Relaxed structures from a DFT study of an O vacancy holding one H in amorphous InGaZnO4

They can include metastable forms and reference structures, such as a clean host or a free molecule. Learned potentials proposed many of the starting structures, and made any amorphous part.

A periodic cell (Ga24HIn24O95Zn24, charge -1), relaxed in HSE06:
168
Lattice="12.747 0 0 0 12.747 0 0 0 12.747" pbc="T T T"
O 6.754 2.937 0.026
In 8.635 1.837 0.121
O 2.502 4.38 0.129
O 9.808 3.523 0.246
O 3.759 7.017 0.195
In 7.017 10.149 0.186
O 6.699 5.72 0.255
O 10.369 6.981 0.327
O 8.238 12.323 0.311
Zn 4.999 2.117 0.407
O 5.958 8.346 0.572
Ga 9.981 11.55 0.574
O 11.292 0.103 0.729
O 9.017 9.668 0.697
In 3.355 11.635 0.663
In 0.367 3.3 0.78
O 1.546 12.635 1.129
O 0.945 6.726 1.22
Zn 3.918 8.723 1.311
O 3.991 0.835 1.464
O 12.605 10.31 1.495
Zn 6.78 4.202 1.709
Zn 6.947 7.082 1.658
Zn 3.419 4.114 1.796
Zn 10.205 3.996 2.03
O 5.101 3.277 2.139
Ga 10.325 6.98 2.139
O 8.14 1.751 2.187
Zn 12.463 12.201 2.184
O 11.732 2.784 2.321
O 1.871 2.948 2.284
Ga 2.228 1.115 2.373
O 7.028 10.38 2.385
O 3.905 10.487 2.443
O 9.655 11.48 2.538
In 7.808 12.497 2.493
O 11.243 5.527 2.679
O 8.525 7.314 2.702
O 8.343 4.448 2.862
In 8.951 9.441 2.874
O 3.45 7.823 2.998
O 10.906 8.507 2.964
Ga 12.389 9.551 3.137
Zn 5.115 1.595 3.207
O 6.17 6.129 3.239
In 1.515 6.89 3.175
O 3.015 5.228 3.425
Ga 5.49 10.663 3.367
O 0.622 0.826 3.452
O 5.949 12.474 3.601
Ga 4.45 6.461 3.744
O 3.28 1.451 3.983
Ga 11.981 2.168 4.044
O 1.116 8.828 3.974
O 11.988 11.127 3.993
In 8.383 2.634 4.105
Ga 7.999 5.916 4.139
Zn 2.954 9.662 4.104
In 2.326 3.416 4.479
O 8.394 0.322 4.59
In 11.412 5.273 4.72
O 5.125 9.539 4.747
In 10.089 11.775 4.652
O 6.436 2.061 4.846
O 10.274 3.334 4.752
O 0.513 6.312 4.925
O 9.011 9.866 4.89
Zn 0.422 12.345 4.936
O 0.318 3.433 5.017
O 9.661 6.408 4.98
O 2.372 11.452 5.04
O 11.284 0.815 5.121
Ga 6.672 0.24 5.404
Ga 3.271 0.272 5.406
O 7.608 4.543 5.457
O 4.405 6.913 5.508
O 3.941 3.65 5.747
Zn 5.854 3.659 5.8
O 7.35 7.256 5.842
Ga 5.718 8.21 5.887
O 4.903 12.557 6.032
In 9.51 8.194 6.084
O 11.566 8.905 6.182
In 0.56 7.841 6.314
O 2.269 1.268 6.587
Zn 3.667 5.519 6.636
Zn 9.68 3.827 6.652
O 11.46 4.912 6.843
O 2.212 9.012 6.778
O 10.174 11.694 6.773
O 0.199 12.001 6.841
Zn 1.87 10.862 6.867
Ga 0.242 3.829 7.029
Ga 7.369 5.727 7.04
O 7.173 12.223 7.114
O 1.968 4.459 7.159
Zn 11.73 10.506 7.185
In 10.922 0.864 7.274
O 5.67 5.039 7.292
O 9.359 2.133 7.593
O 12.58 2.103 7.572
O 5.497 8.783 7.608
In 3.245 2.771 7.741
Ga 8.637 11.31 7.721
O 8.424 9.478 7.838
Ga 1.081 0.594 7.975
O 8.662 4.79 8.024
O 10.156 7.206 7.993
In 5.266 12.24 8.053
O 4.766 1.465 8.349
O 3.408 6.655 8.349
O 0.353 7.101 8.378
In 3.585 8.775 8.352
Ga 11.594 5.941 8.53
O 2.213 11.896 8.483
H 4.161 3.88 8.836
O 7.052 6.812 8.798
Zn 10.011 8.941 8.939
O 0.042 4.437 8.96
In 5.183 5.899 9.146
O 11.665 9.945 9.086
O 11.951 0.312 9.245
O 4.651 10.659 9.236
O 1.799 1.828 9.284
In 6.842 8.889 9.328
O 9.381 11.734 9.342
In 1.833 5.49 9.446
In 8.756 2.841 9.465
In 8.92 6.29 9.604
O 2.164 9.367 9.816
In 12.569 2.478 9.885
O 6.697 3.234 9.893
Zn 0.318 8.45 9.861
Ga 5.495 1.896 9.974
Ga 11.229 11.526 10.063
O 6.1 0.139 10.161
Ga 2.042 11.203 10.169
O 10.689 3.093 10.266
O 10.879 5.963 10.291
O 8.853 8.28 10.419
O 5.054 7.883 10.524
Zn 8.064 12.268 10.676
O 6.947 10.431 10.794
O 8.624 1.334 10.909
O 8.574 4.724 10.935
Ga 5.175 11.428 10.866
Zn 2.523 1.319 11.034
Zn 3.371 4.123 11.028
O 5.216 5.188 11.074
O 1.661 6.965 11.104
O 0.469 11.369 11.148
O 3.24 12.199 11.204
O 4.213 2.309 11.317
Zn 3.119 8.382 11.309
Ga 6.868 4.309 11.527
Ga 10.528 4.446 11.523
O 12.242 8.477 11.636
O 10.487 10.874 11.64
O 0.728 1.932 11.853
In 10.174 8.752 11.963
Ga 5.416 6.861 12.129
O 12.252 4.707 12.314
Zn 0.127 0.122 12.372
Zn 12.239 6.661 12.492
Zn 0.627 9.807 12.593
Ga 2.144 6.167 12.697
O 2.645 9.677 12.741
O 5.277 11.261 12.68

A periodic cell (Ga24HIn24O95Zn24, charge +1), relaxed in r2SCAN:
168
Lattice="12.747 0 0 0 12.747 0 0 0 12.747" pbc="T T T"
O 2.666 4.388 0.001
In 8.747 1.802 0.134
O 6.787 2.961 0.091
O 3.775 7.056 0.242
In 7.037 10.147 0.178
O 9.881 3.536 0.255
O 6.745 5.731 0.3
O 10.383 6.89 0.304
O 8.227 12.236 0.281
Zn 5.117 2.082 0.427
O 5.972 8.355 0.617
Ga 9.984 11.468 0.583
O 11.213 0.133 0.705
O 9.03 9.582 0.7
In 3.347 11.619 0.658
In 0.187 3.278 0.815
O 1.546 12.664 1.083
O 0.936 6.725 1.152
Zn 3.878 8.757 1.316
O 4.017 0.895 1.422
O 12.548 10.362 1.456
Zn 3.503 4.097 1.689
Zn 6.846 4.233 1.708
Zn 6.95 7.096 1.709
Zn 10.149 4.025 2.074
Ga 10.35 6.946 2.124
O 8.241 1.706 2.168
O 1.849 2.987 2.166
Zn 12.392 12.25 2.183
Ga 2.178 1.141 2.333
O 11.635 2.767 2.391
O 5.163 3.378 2.408
O 7.031 10.349 2.384
O 3.876 10.513 2.446
O 9.667 11.442 2.538
In 7.812 12.463 2.482
O 11.293 5.513 2.702
O 8.536 7.257 2.748
O 8.359 4.428 2.925
O 10.918 8.48 2.949
In 8.95 9.403 2.883
O 3.389 7.921 3.024
Zn 5.099 1.46 3.127
In 1.45 6.927 3.125
Ga 12.365 9.58 3.105
O 2.962 5.306 3.226
O 6.096 6.067 3.225
Ga 5.483 10.625 3.348
O 0.586 0.856 3.424
O 5.941 12.424 3.608
Ga 4.382 6.524 3.684
O 3.246 1.478 3.904
O 1.061 8.847 3.996
O 11.985 11.149 3.985
Ga 11.937 2.175 4.111
In 8.439 2.557 4.125
Ga 8.012 5.954 4.215
Zn 2.94 9.663 4.167
In 2.261 3.506 4.286
Zn 5.721 3.913 4.456
O 8.405 0.312 4.597
O 6.425 2.047 4.683
In 10.079 11.742 4.679
O 10.282 3.338 4.83
In 11.448 5.271 4.769
O 5.097 9.578 4.778
O 0.588 6.275 4.95
O 8.981 9.843 4.901
Zn 0.406 12.367 4.924
O 2.351 11.508 5.042
O 0.338 3.435 5.057
O 9.679 6.355 5.054
O 11.297 0.803 5.17
Ga 3.262 0.321 5.339
O 4.016 3.893 5.318
Ga 6.669 0.264 5.386
O 7.325 4.571 5.363
O 4.417 6.961 5.465
O 7.303 7.181 5.826
Ga 5.752 8.239 5.874
O 4.894 -0.001 6.061
In 9.471 8.169 6.12
O 11.55 8.939 6.178
In 0.566 7.904 6.25
O 2.468 1.471 6.562
Zn 3.594 5.736 6.618
Zn 9.779 3.786 6.732
O 2.241 9.095 6.684
O 10.187 11.671 6.799
O 11.56 4.856 6.91
Zn 1.839 10.917 6.877
O 0.224 12.11 6.875
Ga 7.084 5.48 7.018
Ga 0.404 3.811 7.071
O 7.153 12.233 7.108
In 3.938 3.021 7.195
O 2.215 4.382 7.216
Zn 11.765 10.527 7.184
In 11.009 0.815 7.343
O 5.313 4.845 7.529
O 9.424 2.081 7.614
O 12.711 2.09 7.639
O 5.522 8.8 7.605
Ga 8.622 11.306 7.717
Ga 1.309 0.746 7.849
O 8.452 9.452 7.804
O 8.533 4.677 7.937
O 10.197 7.176 7.974
In 5.238 12.353 8.068
O 3.356 6.818 8.334
O 0.405 7.104 8.346
In 3.588 8.936 8.307
O 4.704 1.648 8.446
Ga 11.67 5.934 8.545
O 2.282 12.002 8.46
O 7.003 6.744 8.679
Zn 10.044 8.924 8.923
O 0.191 4.402 9.005
O 11.682 9.955 9.079
In 5.106 6.089 9.243
O 4.606 10.718 9.208
H 2.258 2.634 9.304
In 6.898 8.875 9.295
O 11.832 0.366 9.37
In 8.718 2.802 9.45
In 1.935 5.521 9.366
O 9.345 11.664 9.366
O 1.818 1.785 9.493
In 8.905 6.235 9.46
Zn 0.31 8.489 9.797
O 2.134 9.425 9.796
In 12.465 2.421 9.958
O 6.688 3.247 9.962
O 6.067 0.139 10.111
Ga 5.507 1.902 10.082
Ga 11.193 11.516 10.091
O 10.632 3.189 10.219
Ga 2.024 11.268 10.15
O 10.89 5.995 10.26
O 8.823 8.229 10.354
O 5.079 7.913 10.559
Zn 8.065 12.227 10.712
O 6.93 10.431 10.771
O 8.606 1.305 10.923
O 8.583 4.779 10.935
Ga 5.172 11.406 10.859
Zn 3.521 4.123 10.987
O 1.785 6.874 11.042
O 5.249 5.228 11.126
O 0.445 11.378 11.131
O 3.226 12.217 11.225
Zn 3.111 8.408 11.28
Zn 2.503 1.312 11.368
O 4.221 2.289 11.399
Ga 10.497 4.523 11.516
Ga 6.903 4.35 11.566
O 12.274 8.432 11.593
O 10.502 10.795 11.656
O 0.663 1.922 11.917
In 10.162 8.664 11.926
O 12.29 4.694 12.236
Ga 5.441 6.892 12.195
Zn 0.056 0.083 12.367
Zn 12.272 6.636 12.439
Zn 0.593 9.805 12.567
Ga 2.198 6.157 12.701
O 2.607 9.668 12.723
O 5.277 11.267 12.676

A periodic cell (Ga24HIn24O95Zn24, charge +1), relaxed in HSE06:
168
Lattice="12.747 0 0 0 12.747 0 0 0 12.747" pbc="T T T"
O 2.695 4.397 0.017
In 8.717 1.824 0.129
O 6.779 2.973 0.089
O 3.773 7.068 0.209
In 7.027 10.15 0.17
O 9.855 3.54 0.254
O 6.733 5.737 0.296
O 10.383 6.921 0.322
O 8.22 12.238 0.282
Zn 5.109 2.083 0.415
O 5.973 8.359 0.61
Ga 9.972 11.48 0.571
O 11.227 0.111 0.708
O 9.015 9.592 0.687
In 3.358 11.619 0.65
In 0.196 3.263 0.813
O 1.571 12.669 1.078
O 0.954 6.703 1.176
Zn 3.884 8.756 1.308
O 4.03 0.891 1.428
O 12.588 10.357 1.477
Zn 3.494 4.109 1.722
Zn 6.829 4.245 1.708
Zn 6.942 7.098 1.709
Zn 10.152 4.032 2.066
Ga 10.332 6.96 2.138
O 8.243 1.691 2.157
O 1.849 2.982 2.171
Zn 12.401 12.237 2.181
Ga 2.187 1.14 2.333
O 11.65 2.78 2.387
O 5.161 3.375 2.41
O 7.035 10.353 2.376
O 3.896 10.519 2.441
O 9.664 11.439 2.531
In 7.822 12.456 2.476
O 11.26 5.524 2.72
O 8.526 7.272 2.753
O 8.345 4.424 2.929
O 10.909 8.498 2.938
In 8.948 9.413 2.874
O 3.388 7.911 3.011
Zn 5.1 1.457 3.129
In 1.454 6.931 3.142
Ga 12.363 9.579 3.113
O 6.087 6.081 3.229
O 2.954 5.307 3.266
O 0.59 0.852 3.415
Ga 5.497 10.624 3.352
O 5.962 12.421 3.605
Ga 4.379 6.531 3.699
O 3.244 1.47 3.908
O 1.068 8.85 3.984
O 11.976 11.146 3.991
Ga 11.953 2.177 4.1
In 8.453 2.548 4.094
Zn 2.93 9.685 4.116
Ga 8 5.955 4.218
In 2.271 3.494 4.297
Zn 5.727 3.891 4.482
O 8.418 0.308 4.581
O 6.459 2.043 4.671
In 10.079 11.741 4.673
O 10.27 3.341 4.824
In 11.426 5.28 4.775
O 5.115 9.572 4.772
O 0.547 6.305 4.946
O 8.999 9.839 4.889
Zn 0.404 12.366 4.916
O 2.362 11.513 5.046
O 0.353 3.427 5.053
O 9.666 6.368 5.051
O 11.296 0.813 5.158
Ga 3.275 0.322 5.348
O 4.019 3.858 5.332
Ga 6.686 0.266 5.373
O 7.315 4.589 5.371
O 4.408 6.969 5.473
O 7.294 7.187 5.839
Ga 5.747 8.242 5.886
O 4.911 0.003 6.053
In 9.474 8.172 6.113
O 11.547 8.932 6.197
In 0.551 7.896 6.279
O 2.477 1.454 6.577
Zn 3.607 5.741 6.643
Zn 9.763 3.785 6.73
O 2.201 9.09 6.738
O 10.182 11.687 6.79
O 11.562 4.847 6.902
Zn 1.843 10.924 6.872
O 0.22 12.108 6.861
Ga 7.083 5.489 7.023
Ga 0.402 3.806 7.067
O 7.166 12.234 7.093
In 3.915 3.024 7.214
O 2.211 4.376 7.202
Zn 11.752 10.536 7.186
In 11.011 0.821 7.325
O 5.311 4.861 7.541
O 9.447 2.089 7.638
O 12.71 2.084 7.633
O 5.513 8.788 7.623
Ga 8.627 11.305 7.712
Ga 1.297 0.737 7.846
O 8.456 9.455 7.801
O 8.526 4.682 7.939
O 10.193 7.161 7.967
In 5.268 12.367 8.053
In 3.584 8.934 8.315
O 4.731 1.658 8.427
O 3.351 6.82 8.357
O 0.393 7.094 8.352
Ga 11.67 5.919 8.541
O 2.238 11.995 8.473
O 7.012 6.749 8.693
Zn 10.05 8.904 8.912
O 0.195 4.389 8.996
O 11.674 9.956 9.077
In 5.111 6.112 9.241
O 4.59 10.751 9.175
H 2.219 2.655 9.302
In 6.916 8.864 9.291
O 11.822 0.36 9.356
In 1.936 5.505 9.381
O 9.338 11.668 9.36
O 1.809 1.794 9.484
In 8.732 2.795 9.463
In 8.911 6.227 9.459
Zn 0.315 8.479 9.81
O 2.148 9.419 9.811
In 12.457 2.402 9.946
O 6.71 3.231 9.969
O 6.069 0.137 10.098
Ga 5.518 1.902 10.069
Ga 11.18 11.512 10.08
O 10.639 3.164 10.242
O 10.884 5.963 10.245
Ga 2.02 11.259 10.157
O 8.844 8.221 10.354
O 5.093 7.914 10.556
Zn 8.063 12.231 10.708
O 6.918 10.416 10.757
Ga 5.171 11.401 10.833
O 8.602 1.309 10.934
O 8.586 4.779 10.931
Zn 3.541 4.127 11
O 5.269 5.235 11.104
O 1.766 6.858 11.052
O 0.446 11.377 11.134
O 3.222 12.212 11.222
Zn 2.508 1.309 11.343
Zn 3.101 8.394 11.291
O 4.231 2.282 11.382
Ga 10.502 4.51 11.517
Ga 6.909 4.353 11.559
O 12.264 8.433 11.603
O 10.496 10.799 11.652
O 0.66 1.925 11.909
In 10.159 8.674 11.931
Ga 5.447 6.898 12.184
O 12.272 4.693 12.276
Zn 0.066 0.082 12.37
Zn 12.268 6.642 12.481
Zn 0.593 9.81 12.57
O 5.273 11.259 12.648
Ga 2.201 6.151 12.705
O 2.615 9.677 12.729

A periodic cell (Ga24HIn24O95Zn24, charge +1), relaxed in r2SCAN:
168
Lattice="12.747 0 0 0 12.747 0 0 0 12.747" pbc="T T T"
O 6.748 2.954 0.032
O 2.66 9.654 0.041
In 8.636 1.83 0.096
Ga 2.286 6.199 0.116
O 9.869 3.487 0.234
In 7.07 10.173 0.152
O 8.264 12.288 0.246
O 6.762 5.727 0.261
O 10.398 6.955 0.316
Zn 5.022 2.115 0.417
O 3.908 6.898 0.523
O 6.008 8.377 0.576
Ga 10.011 11.51 0.557
O 11.299 0.099 0.689
O 9.069 9.642 0.678
In 3.377 11.638 0.672
In 0.252 3.218 0.763
O 1.536 12.606 1.11
O 0.953 6.771 1.19
O 3.993 0.839 1.444
Zn 3.962 8.718 1.389
O 12.567 10.276 1.437
Zn 3.429 4.074 1.691
Zn 6.761 4.223 1.744
Zn 6.984 7.109 1.663
Zn 10.156 3.99 2.037
Ga 10.335 6.961 2.136
O 8.119 1.737 2.159
O 1.846 2.956 2.19
O 5.093 3.279 2.153
Zn 12.45 12.19 2.162
Ga 2.212 1.116 2.331
O 11.66 2.748 2.33
O 7.038 10.387 2.365
O 3.919 10.469 2.439
O 9.664 11.48 2.515
In 7.8 12.483 2.474
O 11.278 5.502 2.638
O 8.543 7.288 2.717
O 8.342 4.423 2.885
In 8.96 9.428 2.858
O 10.913 8.476 2.983
O 3.422 7.855 3.092
Ga 12.385 9.541 3.105
Zn 5.126 1.588 3.196
O 6.18 6.108 3.203
In 1.502 6.879 3.185
O 3.02 5.212 3.342
O 0.617 0.837 3.426
Ga 5.502 10.649 3.367
O 5.927 12.463 3.619
Ga 4.455 6.441 3.704
O 3.268 1.474 3.938
O 11.997 11.129 3.946
Ga 11.959 2.148 4.044
O 1.073 8.807 4.009
In 8.389 2.585 4.106
Zn 2.959 9.63 4.146
Ga 7.982 5.895 4.157
In 2.321 3.426 4.387
O 8.389 0.319 4.586
In 10.085 11.753 4.631
In 11.409 5.254 4.695
O 6.418 2.051 4.827
O 10.275 3.32 4.766
O 5.137 9.549 4.769
O 0.547 6.24 4.937
O 8.984 9.856 4.881
Zn 0.413 12.352 4.91
O 0.317 3.424 5.003
O 9.65 6.359 4.99
O 2.372 11.427 4.976
O 11.283 0.791 5.115
Ga 3.237 0.261 5.335
Ga 6.659 0.232 5.406
O 7.543 4.535 5.493
O 4.462 6.864 5.489
O 3.908 3.633 5.759
Zn 5.826 3.604 5.815
O 7.347 7.221 5.858
Ga 5.737 8.203 5.871
In 9.487 8.171 6.071
O 4.859 12.657 6.057
In 0.559 7.861 6.23
O 11.54 8.887 6.154
O 2.166 1.21 6.508
Zn 9.641 3.854 6.631
Zn 3.738 5.509 6.618
O 2.235 9.021 6.69
O 11.446 4.914 6.84
Zn 1.87 10.867 6.813
O 10.156 11.686 6.76
O 0.193 11.95 6.807
Ga 0.191 3.789 6.971
Ga 7.306 5.687 7.068
Zn 11.707 10.49 7.133
O 7.134 12.241 7.127
In 10.851 0.877 7.247
O 1.967 4.419 7.178
O 5.597 4.942 7.419
O 9.283 2.145 7.547
O 12.538 2.087 7.554
In 3.13 2.683 7.641
O 5.504 8.735 7.61
Ga 8.617 11.338 7.72
O 8.429 9.496 7.823
Ga 1.006 0.547 7.96
O 8.641 4.792 8.039
O 10.168 7.213 7.995
In 5.197 12.354 8.067
O 4.755 1.698 8.348
O 3.414 6.682 8.332
In 3.574 8.832 8.282
O 0.405 7.065 8.365
O 2.258 11.914 8.428
Ga 11.591 5.947 8.517
O 7.058 6.848 8.802
Zn 10.012 8.958 8.921
O 0.028 4.401 8.952
O 11.69 9.929 9.049
O 11.997 0.285 9.211
O 1.801 1.816 9.242
In 1.849 5.378 9.174
In 5.203 6.009 9.201
O 4.656 10.665 9.213
In 6.876 8.955 9.29
O 9.417 11.753 9.335
In 8.701 2.891 9.426
In 8.929 6.313 9.614
Zn 0.293 8.525 9.731
O 2.164 9.378 9.795
In 12.534 2.439 9.876
O 6.638 3.355 9.895
Ga 5.514 1.959 10.017
Ga 11.267 11.509 10.046
O 6.037 0.181 10.07
Ga 2.041 11.233 10.116
O 10.65 3.066 10.237
O 10.899 5.962 10.285
O 8.87 8.311 10.416
O 5.023 7.917 10.61
H 2.993 6.609 10.745
Zn 8.092 12.269 10.668
O 6.969 10.495 10.751
Ga 5.179 11.456 10.843
O 8.488 1.371 10.863
O 8.589 4.734 10.947
Zn 2.515 1.317 11.021
Zn 3.408 4.107 10.976
O 5.169 5.238 11.118
O 2.157 6.941 11.11
O 0.474 11.33 11.111
O 3.237 12.198 11.184
O 4.197 2.313 11.327
Zn 3.35 8.732 11.291
Ga 10.524 4.432 11.492
Ga 6.875 4.353 11.562
O 12.394 8.339 11.572
O 10.56 10.819 11.622
O 0.72 1.894 11.82
In 10.26 8.716 11.94
O 12.288 4.667 12.244
Ga 5.435 6.871 12.22
Zn 0.141 0.072 12.347
Zn 12.242 6.577 12.521
Zn 0.641 9.759 12.565
O 2.551 4.395 12.743
O 5.287 11.255 12.65

A periodic cell (Ga24HIn24O95Zn24, charge +1), relaxed in HSE06:
168
Lattice="12.747 0 0 0 12.747 0 0 0 12.747" pbc="T T T"
O 6.745 2.95 0.014
O 2.551 4.401 0.017
In 8.621 1.835 0.088
Ga 2.289 6.202 0.142
O 2.678 9.654 0.05
In 7.054 10.166 0.146
O 9.834 3.493 0.234
O 8.259 12.297 0.246
O 6.75 5.719 0.255
O 10.397 6.986 0.328
Zn 5.013 2.112 0.409
O 3.918 6.878 0.54
Ga 9.999 11.521 0.545
O 6.007 8.373 0.575
O 11.309 0.078 0.695
O 9.052 9.656 0.663
In 3.39 11.633 0.668
In 0.291 3.227 0.753
O 1.562 12.614 1.101
O 0.959 6.747 1.226
Zn 3.971 8.714 1.389
O 4.008 0.825 1.455
O 12.619 10.271 1.462
Zn 3.431 4.092 1.721
Zn 6.772 4.202 1.717
Zn 6.974 7.093 1.663
Zn 10.173 3.993 2.025
O 8.113 1.727 2.147
O 5.096 3.273 2.135
Ga 10.318 6.975 2.143
O 1.861 2.951 2.196
Zn 12.471 12.175 2.153
Ga 2.229 1.115 2.329
O 11.697 2.767 2.314
O 7.038 10.394 2.356
O 3.938 10.473 2.442
O 9.655 11.478 2.508
In 7.805 12.479 2.466
O 11.244 5.516 2.656
O 8.534 7.303 2.712
In 8.955 9.437 2.846
O 8.329 4.416 2.888
O 10.903 8.496 2.966
O 3.418 7.853 3.097
Ga 12.382 9.54 3.115
Zn 5.13 1.587 3.195
O 6.177 6.131 3.227
In 1.504 6.885 3.21
O 0.631 0.83 3.415
O 3.022 5.217 3.378
Ga 5.517 10.647 3.377
O 5.947 12.459 3.622
Ga 4.456 6.458 3.727
O 3.274 1.476 3.946
O 11.988 11.128 3.949
Ga 11.989 2.149 4.018
O 1.071 8.808 4.01
In 8.4 2.575 4.079
Zn 2.945 9.651 4.111
Ga 7.972 5.886 4.154
In 2.338 3.42 4.398
O 8.399 0.322 4.57
In 10.084 11.755 4.616
In 11.384 5.263 4.699
O 6.443 2.059 4.821
O 10.261 3.329 4.754
O 5.162 9.552 4.779
O 0.511 6.262 4.937
O 9.002 9.855 4.865
Zn 0.412 12.351 4.9
O 0.339 3.413 4.996
O 9.633 6.372 4.981
O 2.385 11.431 4.981
O 11.279 0.806 5.083
Ga 3.248 0.261 5.34
Ga 6.673 0.241 5.394
O 7.533 4.558 5.507
O 4.464 6.877 5.505
O 3.916 3.626 5.775
Zn 5.837 3.605 5.822
O 7.347 7.24 5.894
Ga 5.741 8.213 5.894
In 9.482 8.173 6.059
O 4.874 12.681 6.059
O 11.531 8.88 6.174
In 0.54 7.854 6.255
O 2.171 1.19 6.514
Zn 9.619 3.86 6.627
Zn 3.763 5.507 6.638
O 2.193 9.019 6.733
O 10.151 11.71 6.744
O 11.445 4.901 6.826
Zn 1.861 10.873 6.808
O 0.181 11.953 6.789
Ga 0.187 3.777 6.959
Ga 7.303 5.7 7.081
Zn 11.693 10.502 7.129
O 7.146 12.247 7.113
In 10.854 0.893 7.204
O 1.968 4.393 7.174
O 12.535 2.075 7.539
O 5.597 4.968 7.45
O 9.304 2.153 7.562
In 3.119 2.659 7.636
O 5.495 8.725 7.641
Ga 8.626 11.345 7.711
O 8.44 9.506 7.813
Ga 0.986 0.534 7.963
O 8.632 4.797 8.045
O 10.165 7.195 7.984
In 5.228 12.369 8.057
O 3.401 6.691 8.343
In 3.562 8.837 8.284
O 4.737 1.693 8.361
O 0.394 7.048 8.367
O 2.208 11.901 8.438
Ga 11.588 5.929 8.511
O 7.069 6.86 8.831
O 0.022 4.382 8.931
Zn 10.026 8.937 8.903
O 11.689 9.932 9.044
O 11.992 0.283 9.202
O 1.787 1.817 9.232
In 1.847 5.341 9.152
In 5.196 6.07 9.208
O 4.631 10.706 9.183
In 6.915 8.951 9.279
O 9.409 11.744 9.329
In 8.72 2.882 9.436
In 8.939 6.305 9.614
Zn 0.294 8.517 9.739
O 2.172 9.374 9.802
In 12.528 2.427 9.862
O 6.663 3.321 9.897
Ga 5.515 1.954 10.017
Ga 11.254 11.507 10.034
O 6.045 0.178 10.067
Ga 2.039 11.225 10.123
O 10.66 3.054 10.252
O 10.896 5.935 10.273
O 8.901 8.304 10.407
O 5.016 7.904 10.625
H 2.915 6.568 10.742
O 6.953 10.473 10.738
Zn 8.089 12.271 10.662
Ga 5.173 11.452 10.821
O 8.513 1.367 10.867
O 8.589 4.734 10.94
Zn 2.515 1.312 11.001
Zn 3.417 4.12 10.997
O 5.183 5.233 11.092
O 0.479 11.33 11.119
O 2.132 6.955 11.157
O 3.235 12.195 11.182
O 4.196 2.312 11.318
Zn 3.327 8.699 11.298
Ga 6.878 4.347 11.542
Ga 10.525 4.421 11.497
O 12.38 8.348 11.58
O 10.558 10.825 11.618
O 0.718 1.904 11.811
In 10.255 8.729 11.942
Ga 5.43 6.862 12.22
Zn 0.148 0.079 12.348
O 12.268 4.672 12.28
Zn 12.236 6.588 12.549
Zn 0.644 9.769 12.565
O 5.286 11.25 12.627
